Relaxed structures: P-6m2 InSe(0001) on Pnma LaAsTe(100)

6 cells of InSe(0001) on 2 of LaAsTe(100), with [1-210] along [010]; the film is strained by +3.9% and −0.9% in the plane and −0.9% along its normal. The learned potential PET-MAD placed the film on the substrate, for up to three pairs of terminations. DFT then relaxed up to 6 Å on each side of the interface, with the rest of the substrate held and the rest of the film rigid, and the same atoms of each slab alone.

The interface (24 As, 48 In, 24 La, 48 Se and 24 Te atoms), relaxed in r2SCAN+rVV10:
168
Lattice="4.1834 0 0 0 20.7203 0 0 0 71.68" pbc="T T F"
La 1.04 6.822 7.738
La 1.04 17.182 7.738
Te 3.129 8.959 8.537
Te 3.129 19.319 8.537
As 3.128 4.862 8.836
As 3.128 15.223 8.836
Te 1.052 1.614 10.242
Te 1.052 11.975 10.242
As 1.041 5.607 10.264
As 1.041 15.967 10.264
La 1.034 8.918 11.236
La 1.034 19.278 11.236
La 3.142 3.507 11.649
La 3.142 13.867 11.649
Te 3.133 6.813 12.631
Te 3.133 17.174 12.631
As 3.122 0.432 12.736
As 3.122 10.793 12.736
Te 1.046 3.619 14.135
As 1.046 9.961 14.104
Te 1.046 13.979 14.135
As 1.046 20.321 14.104
La 1.046 6.795 15.17
La 1.046 17.155 15.17
La 3.138 1.615 15.591
La 3.138 11.975 15.591
Te 3.138 8.799 16.626
Te 3.138 19.159 16.626
As 3.138 4.78 16.657
As 3.138 15.141 16.657
Te 1.046 1.561 18.084
As 1.046 5.58 18.053
Te 1.046 11.921 18.084
As 1.046 15.94 18.053
La 1.046 8.745 19.119
La 1.046 19.106 19.119
La 3.138 3.565 19.54
La 3.138 13.925 19.54
As 3.138 0.4 20.606
Te 3.138 6.741 20.575
As 3.138 10.76 20.606
Te 3.138 17.102 20.575
Te 1.046 3.619 22.034
As 1.046 9.961 22.002
Te 1.046 13.979 22.034
As 1.046 20.321 22.002
La 1.046 6.795 23.068
La 1.046 17.155 23.068
La 3.138 1.615 23.489
La 3.138 11.975 23.489
Te 3.138 8.799 24.524
Te 3.138 19.159 24.524
As 3.138 4.78 24.555
As 3.138 15.141 24.555
Te 1.048 1.586 26.03
As 1.045 5.598 25.988
Te 1.047 11.899 26.001
As 1.046 15.954 25.967
La 1.047 19.032 26.954
La 1.046 8.701 27.063
La 3.139 13.982 27.367
La 3.14 3.647 27.48
Te 3.138 17.07 28.28
As 3.141 0.384 28.355
Te 3.137 6.729 28.389
As 3.141 10.824 28.539
As 1.046 20.245 29.744
Te 1.048 14.22 29.859
As 1.049 10.05 29.958
Te 1.051 3.578 30.071
La 3.142 1.463 31.092
La 3.142 12.276 31.093
Se 1.079 6.859 33.406
Se 3.172 17.218 33.43
Se 1.075 0.095 33.485
Se 3.17 10.266 33.599
Se 1.078 13.605 33.574
Se 3.169 3.441 33.656
In 3.171 5.876 34.745
In 1.08 16.117 34.697
In 3.167 19.534 34.728
In 1.079 9.092 34.791
In 1.078 2.345 34.899
In 3.17 12.574 34.927
In 1.081 16.137 37.546
In 3.173 5.765 37.567
In 1.081 9.205 37.595
In 3.173 19.567 37.571
In 1.081 2.3 37.651
In 3.173 12.666 37.673
Se 3.173 3.414 38.814
Se 1.081 6.867 38.814
Se 3.173 10.321 38.814
Se 1.081 13.774 38.814
Se 3.173 17.227 38.814
Se 1.081 20.681 38.814
Se 1.083 2.278 41.926
Se 3.175 5.732 41.926
Se 1.083 9.185 41.926
Se 3.175 12.639 41.926
Se 1.083 16.092 41.926
Se 3.175 19.545 41.926
In 3.174 1.165 43.161
In 1.083 4.618 43.161
In 3.174 8.072 43.161
In 1.083 11.525 43.161
In 3.174 14.978 43.161
In 1.083 18.432 43.161
In 3.175 1.171 45.951
In 1.083 4.624 45.951
In 3.175 8.078 45.951
In 1.083 11.531 45.951
In 3.175 14.985 45.951
In 1.083 18.438 45.951
Se 1.083 2.283 47.186
Se 3.174 5.736 47.186
Se 1.083 9.19 47.186
Se 3.174 12.643 47.186
Se 1.083 16.096 47.186
Se 3.174 19.55 47.186
Se 3.173 3.409 50.297
Se 1.082 6.862 50.297
Se 3.173 10.316 50.297
Se 1.082 13.769 50.297
Se 3.173 17.223 50.297
Se 1.082 20.676 50.297
In 1.081 2.298 51.531
In 3.173 5.752 51.531
In 1.081 9.205 51.531
In 3.173 12.658 51.531
In 1.081 16.112 51.531
In 3.173 19.565 51.531
In 1.082 2.304 54.322
In 3.174 5.758 54.322
In 1.082 9.211 54.322
In 3.174 12.664 54.322
In 1.082 16.118 54.322
In 3.174 19.571 54.322
Se 3.173 3.414 55.557
Se 1.081 6.867 55.557
Se 3.173 10.321 55.557
Se 1.081 13.774 55.557
Se 3.173 17.227 55.557
Se 1.081 20.681 55.557
Se 1.083 2.278 58.67
Se 3.175 5.732 58.67
Se 1.083 9.185 58.67
Se 3.175 12.639 58.67
Se 1.083 16.092 58.67
Se 3.175 19.545 58.67
In 3.174 1.165 59.904
In 1.083 4.618 59.904
In 3.174 8.072 59.904
In 1.083 11.525 59.904
In 3.174 14.978 59.904
In 1.083 18.432 59.904
In 3.184 1.17 62.695
In 1.092 4.623 62.695
In 3.184 8.077 62.695
In 1.092 11.53 62.695
In 3.184 14.984 62.695
In 1.092 18.437 62.695
Se 1.091 2.28 63.932
Se 3.183 5.734 63.932
Se 1.091 9.187 63.932
Se 3.183 12.64 63.932
Se 1.091 16.094 63.932
Se 3.183 19.547 63.932

The strained slab of P-6m2 InSe(0001) alone (48 In and 48 Se atoms), relaxed in r2SCAN+rVV10:
96
Lattice="4.1834 0 0 0 20.7203 0 0 0 44.8" pbc="T T F"
Se 3.183 3.439 7.208
Se 1.093 6.892 7.208
Se 3.184 10.345 7.208
Se 1.093 13.799 7.207
Se 3.185 17.252 7.209
Se 1.091 20.706 7.207
In 1.091 2.328 8.444
In 3.184 5.781 8.444
In 1.092 9.234 8.444
In 3.184 12.689 8.444
In 1.093 16.141 8.445
In 3.183 19.596 8.444
In 1.088 2.326 11.242
In 3.179 5.779 11.243
In 1.087 9.233 11.242
In 3.179 12.686 11.242
In 1.088 16.139 11.243
In 3.179 19.593 11.242
Se 3.179 3.436 12.475
Se 1.088 6.889 12.475
Se 3.179 10.343 12.475
Se 1.088 13.796 12.475
Se 3.179 17.249 12.475
Se 1.088 20.703 12.475
Se 1.09 2.3 15.588
Se 3.182 5.753 15.588
Se 1.09 9.207 15.588
Se 3.182 12.66 15.588
Se 1.09 16.114 15.588
Se 3.182 19.567 15.588
In 3.181 1.187 16.822
In 1.089 4.64 16.822
In 3.181 8.093 16.822
In 1.089 11.547 16.822
In 3.181 15 16.822
In 1.089 18.453 16.822
In 3.182 1.193 19.612
In 1.09 4.646 19.612
In 3.182 8.1 19.612
In 1.09 11.553 19.612
In 3.182 15.006 19.612
In 1.09 18.46 19.612
Se 1.089 2.305 20.847
Se 3.181 5.758 20.847
Se 1.089 9.211 20.847
Se 3.181 12.665 20.847
Se 1.089 16.118 20.847
Se 3.181 19.572 20.847
Se 3.18 3.431 23.958
Se 1.089 6.884 23.958
Se 3.18 10.338 23.958
Se 1.089 13.791 23.958
Se 3.18 17.244 23.958
Se 1.089 20.698 23.958
In 1.088 2.32 25.192
In 3.18 5.773 25.192
In 1.088 9.227 25.192
In 3.18 12.68 25.192
In 1.088 16.134 25.192
In 3.18 19.587 25.192
In 1.089 2.326 27.983
In 3.18 5.779 27.983
In 1.089 9.233 27.983
In 3.18 12.686 27.983
In 1.089 16.14 27.983
In 3.18 19.593 27.983
Se 3.179 3.436 29.218
Se 1.088 6.889 29.218
Se 3.179 10.343 29.218
Se 1.088 13.796 29.218
Se 3.179 17.249 29.218
Se 1.088 20.703 29.218
Se 1.09 2.3 32.331
Se 3.182 5.753 32.331
Se 1.09 9.207 32.331
Se 3.182 12.66 32.331
Se 1.09 16.114 32.331
Se 3.182 19.567 32.331
In 3.181 1.187 33.565
In 1.089 4.64 33.565
In 3.181 8.093 33.565
In 1.089 11.547 33.565
In 3.181 15 33.565
In 1.089 18.453 33.565
In 3.19 1.192 36.356
In 1.099 4.645 36.356
In 3.19 8.099 36.356
In 1.099 11.552 36.356
In 3.19 15.006 36.356
In 1.099 18.459 36.356
Se 1.098 2.302 37.593
Se 3.189 5.755 37.593
Se 1.098 9.209 37.593
Se 3.189 12.662 37.593
Se 1.098 16.116 37.593
Se 3.189 19.569 37.593
